Relaxed surfaces of Zn2GeO4 (Fd-3m)

Miller indices refer to the conventional cell with roughly a = 8.3 Å. A slab's termination, or an adsorbate's site, needn't be the most stable one. Unless it was free, the lattice is the bulk crystal's, which may come from another functional.

A (100) slab (6 Ge, 24 O and 12 Zn atoms), relaxed in r2SCAN:
42
Lattice="5.8893 0 0 0 5.8893 0 0 0 26.433" pbc="T T F"
O 4.345 1.687 6.799
O 4.345 4.203 6.799
Zn 4.347 0 7.205
Ge 4.346 2.945 7.939
O 2.912 0 9.045
O 5.781 0 9.044
O 2.816 2.945 8.98
O 5.877 2.945 8.979
Zn 1.402 1.42 9.088
Zn 1.402 4.469 9.088
Ge 4.347 0 10.119
O 4.347 1.471 11.118
Zn 2.869 2.945 11.097
Zn 5.824 2.945 11.096
O 4.347 4.419 11.118
O 1.402 1.446 11.162
O 1.402 4.443 11.162
Ge 1.402 0 12.203
O 2.863 0 13.219
O 5.831 0 13.219
Zn 4.347 1.472 13.217
O 2.863 2.945 13.214
O 5.831 2.945 13.214
Zn 4.347 4.417 13.217
Ge 1.402 2.945 14.23
Zn 2.869 0 15.336
Zn 5.824 0 15.337
O 1.402 1.499 15.271
O 4.347 1.474 15.315
O 1.402 4.391 15.271
O 4.347 4.415 15.315
Ge 4.347 2.945 16.314
Zn 1.402 1.525 17.346
Zn 1.402 4.365 17.346
O 2.912 2.945 17.388
O 5.781 2.945 17.389
O 2.816 0 17.453
O 5.877 0 17.454
Ge 4.346 0 18.494
Zn 4.347 2.945 19.228
O 4.345 1.258 19.634
O 4.345 4.631 19.634

A (100) slab (6 Ge, 24 O and 12 Zn atoms), relaxed in r2SCAN with the first 14 atoms held:
42
Lattice="5.8893 0 0 0 5.8893 0 0 0 25.4039" pbc="T T F"
Ge 1.472 2.945 11.134
Zn 0 0 12.175
Zn 2.945 0 12.175
O 1.472 1.489 12.164
O 4.417 1.489 12.187
O 1.472 4.4 12.164
O 4.417 4.4 12.187
Ge 4.417 2.945 13.217
O 2.961 2.945 14.246
O 5.872 2.945 14.246
O 2.961 0 14.27
O 5.872 0 14.27
Zn 1.472 1.472 14.258
Zn 1.472 4.417 14.258
Ge 4.417 0 6.911
O 1.472 1.455 7.962
O 4.417 1.522 7.956
O 1.472 4.435 7.962
O 4.417 4.368 7.956
Zn 0.08 2.945 8.084
Zn 2.865 2.945 8.084
Ge 1.472 0 8.993
O 0.014 0 10.043
O 2.931 0 10.043
Zn 4.417 1.465 10.08
O 0.015 2.945 10.12
O 2.929 2.945 10.12
Zn 4.417 4.425 10.08
Ge 4.417 0 15.276
O 4.417 1.448 16.266
O 4.417 4.441 16.266
O 1.472 1.462 16.427
Zn 2.949 2.945 16.383
Zn 5.884 2.945 16.383
O 1.472 4.427 16.427
Ge 1.472 0 17.472
O 2.991 0 18.435
O 5.842 0 18.435
Zn 4.417 1.406 18.358
O 3.25 2.945 18.409
O 5.584 2.945 18.409
Zn 4.417 4.483 18.358

A (110) slab (8 Ge, 32 O and 16 Zn atoms), relaxed in r2SCAN:
56
Lattice="5.8893 0 0 0 8.3287 0 0 0 25.7185" pbc="T T F"
O 1.472 4.335 6.835
O 4.417 3.618 6.906
Zn 1.472 2.574 7.298
Zn 4.417 5.288 7.766
O 0.067 6.389 8.15
O 2.877 6.389 8.15
O 0.038 1.655 8.272
O 2.907 1.655 8.272
Ge 4.417 2.66 8.338
Ge 1.472 5.306 8.251
Zn 2.994 8.056 9.016
Zn 5.84 8.056 9.016
O 4.417 3.926 9.612
O 1.472 4.227 9.704
Zn 1.472 2.1 10.048
O 4.417 0.323 10.109
O 1.472 0.083 10.158
Zn 2.983 4.386 11.183
Zn 5.851 4.386 11.183
O 0.015 2.278 11.439
O 2.93 2.278 11.439
O 0.036 6.401 11.355
O 2.909 6.401 11.355
Ge 4.417 1.299 11.558
Ge 1.472 7.365 11.623
O 4.417 4.316 12.723
Zn 4.417 6.518 12.677
O 1.472 4.391 12.763
O 1.472 0.152 12.996
O 4.417 0.227 12.955
Zn 1.472 2.354 13.042
Ge 4.417 3.201 14.095
Ge 1.472 5.464 14.16
O 2.959 6.442 14.279
O 5.875 6.442 14.279
O 2.98 2.237 14.364
O 5.854 2.237 14.364
Zn 0.038 0.221 14.536
Zn 2.906 0.221 14.536
O 4.417 4.247 15.56
O 1.472 4.487 15.609
Zn 4.417 6.264 15.67
O 4.417 0.062 16.015
O 1.472 8.091 16.107
Zn 0.049 3.892 16.702
Zn 2.895 3.892 16.702
O 2.982 5.819 17.447
O 5.852 5.819 17.447
Ge 1.472 6.824 17.381
Ge 4.417 1.142 17.468
O 3.012 2.225 17.568
O 5.822 2.225 17.568
Zn 1.472 1.123 17.953
Zn 4.417 6.738 18.42
O 1.472 7.783 18.812
O 4.417 0.171 18.883

A (111) slab (12 Ge, 48 O and 24 Zn atoms), relaxed in r2SCAN:
84
Lattice="5.8893 0 0 0 10.2005 0 0 0 28.3657" pbc="T T F"
Zn 5.521 5.076 7.633
Zn 0.296 0.062 7.704
O 4.621 1.055 7.848
O 0.224 8.404 7.779
O 2.823 8.462 7.907
O 3.405 3.561 7.974
O 1.359 5.886 8.009
O 0.23 3.363 8.095
Zn 3.241 0.014 8.513
O 1.645 1.06 8.468
O 4.227 6.086 8.488
Ge 1.528 7.491 8.62
Zn 4.507 7.974 8.605
Ge 4.633 2.634 8.702
Zn 1.88 4.074 8.963
Ge 1.429 0.969 10.233
Ge 4.328 5.852 10.238
O 1.474 7.628 10.398
O 0.006 0.01 10.539
O 4.481 2.512 10.484
O 2.921 0.033 10.554
O 1.507 2.658 10.648
O 2.838 5.031 10.633
O 5.825 5.083 10.634
O 4.391 7.618 10.597
Zn 4.432 0.829 11.703
Zn 1.403 5.942 11.748
Zn 2.942 8.521 11.721
Zn 5.878 8.527 11.696
Zn 5.888 3.424 11.769
Zn 2.934 3.405 11.857
O 1.471 9.355 12.932
O 0.024 1.683 12.952
O 2.942 1.67 12.969
O 4.41 4.28 13.008
O 2.953 6.792 12.963
O 5.86 6.812 12.978
O 4.413 9.343 12.988
O 1.454 4.271 13.052
Ge 1.473 0.835 13.559
Ge 4.408 5.969 13.607
Zn 4.452 2.55 14.183
Zn 1.469 7.65 14.183
Ge 1.473 4.265 14.807
Ge 4.408 9.332 14.758
O 1.454 0.829 15.314
O 4.41 0.82 15.358
O 0.024 3.417 15.414
O 2.942 3.431 15.397
O 1.471 5.946 15.433
O 4.413 5.958 15.378
O 2.953 8.509 15.402
O 5.86 8.489 15.388
Zn 2.934 1.695 16.509
Zn 5.888 1.676 16.597
Zn 2.942 6.78 16.645
Zn 1.403 9.359 16.617
Zn 4.432 4.271 16.663
Zn 5.878 6.774 16.67
O 5.825 0.017 17.731
O 2.838 0.069 17.733
O 1.507 2.442 17.717
O 0.006 5.091 17.827
O 2.921 5.067 17.812
O 4.391 7.683 17.769
O 4.481 2.588 17.881
O 1.474 7.673 17.967
Ge 1.429 4.132 18.132
Ge 4.328 9.449 18.127
Zn 1.88 1.027 19.403
Ge 4.633 2.466 19.663
Ge 1.528 7.81 19.746
Zn 4.507 7.326 19.761
O 1.645 4.04 19.898
Zn 3.241 5.086 19.852
O 4.227 9.214 19.878
O 0.23 1.738 20.271
O 3.405 1.539 20.391
O 1.359 9.415 20.357
O 4.621 4.046 20.517
O 2.823 6.839 20.458
O 0.224 6.896 20.587
Zn 5.521 0.024 20.733
Zn 0.296 5.038 20.662

A (211) slab (14 Ge, 56 O and 28 Zn atoms), relaxed in r2SCAN:
98
Lattice="5.8893 0 0 0 14.4257 0 0 0 25.8601" pbc="T T F"
O 4.889 11.6 6.092
Zn 5.651 13.181 6.709
O 5.492 8.963 6.963
O 3.561 6.869 7.222
O 4.542 0.125 7.366
Ge 4.708 10.562 7.426
Zn 1.428 9.431 7.802
O 1.312 13.47 7.846
Zn 2.951 5.365 8.045
O 0.534 6.672 8.04
Ge 4.903 7.604 7.991
O 3.106 10.327 8.126
Zn 2.931 0.049 8.295
O 2.974 3.569 8.444
O 0.391 3.768 8.511
O 0.119 10.816 8.65
Zn 5.819 0.345 8.792
Zn 4.666 3.299 9.198
O 1.611 1.25 9.44
Zn 1.351 12.216 9.379
Ge 1.612 3.024 9.462
O 4.559 8.369 9.574
O 1.513 8.541 9.605
Ge 1.184 6.785 9.709
O 4.443 1.392 9.753
O 2.714 6.003 10.038
O 2.984 13.199 10.197
Zn 3.02 9.676 10.278
O 5.831 13.301 10.386
Zn 0.068 9.719 10.48
O 5.762 6.069 10.583
O 4.404 10.852 11.147
O 1.574 3.57 11.159
O 1.548 10.918 11.172
Ge 4.378 12.655 11.16
Zn 1.582 14.402 11.183
O 4.461 3.539 11.284
Zn 4.353 7.211 11.301
Ge 4.455 1.749 11.45
Zn 2.974 4.836 11.916
Zn 0.027 4.799 12.051
O 2.942 8.415 12.086
O 2.972 1.14 12.178
O 0.085 1.171 12.153
O 0.065 8.439 12.161
Zn 1.54 2.404 12.93
O 1.545 6.028 12.922
Zn 4.414 9.617 12.93
Ge 1.509 11.433 12.877
O 1.545 13.206 12.938
O 4.368 13.205 12.854
O 4.368 6.029 13.006
Ge 1.509 7.801 12.983
O 0.085 3.638 13.707
O 2.972 3.668 13.682
O 0.065 10.796 13.699
Zn 0.027 0.01 13.809
O 2.942 10.82 13.774
Zn 2.974 14.398 13.944
Ge 4.455 3.059 14.41
O 4.461 1.269 14.576
Zn 4.353 12.023 14.559
O 1.574 1.239 14.701
Zn 1.582 4.833 14.677
Ge 4.378 6.58 14.7
O 1.548 8.316 14.688
O 4.404 8.382 14.713
O 5.762 13.165 15.277
Zn 0.068 9.516 15.38
O 5.831 5.934 15.474
Zn 3.02 9.559 15.582
O 2.984 6.035 15.663
O 2.714 13.231 15.822
O 4.443 3.417 16.107
Ge 1.184 12.449 16.151
O 1.513 10.693 16.255
O 4.559 10.865 16.286
Ge 1.612 1.784 16.398
O 1.611 3.559 16.42
Zn 1.351 7.018 16.481
Zn 4.666 1.51 16.662
Zn 5.819 4.463 17.068
O 0.119 8.418 17.21
O 0.391 1.041 17.349
O 2.974 1.239 17.416
Zn 2.931 4.759 17.565
O 3.106 8.907 17.734
O 0.534 12.562 17.82
Zn 2.951 13.869 17.815
Ge 4.903 11.63 17.869
O 1.312 5.765 18.014
Zn 1.428 9.804 18.058
Ge 4.708 8.672 18.434
O 4.542 4.684 18.494
O 3.561 12.365 18.638
O 5.492 10.271 18.897
Zn 5.651 6.053 19.151
O 4.889 7.634 19.768
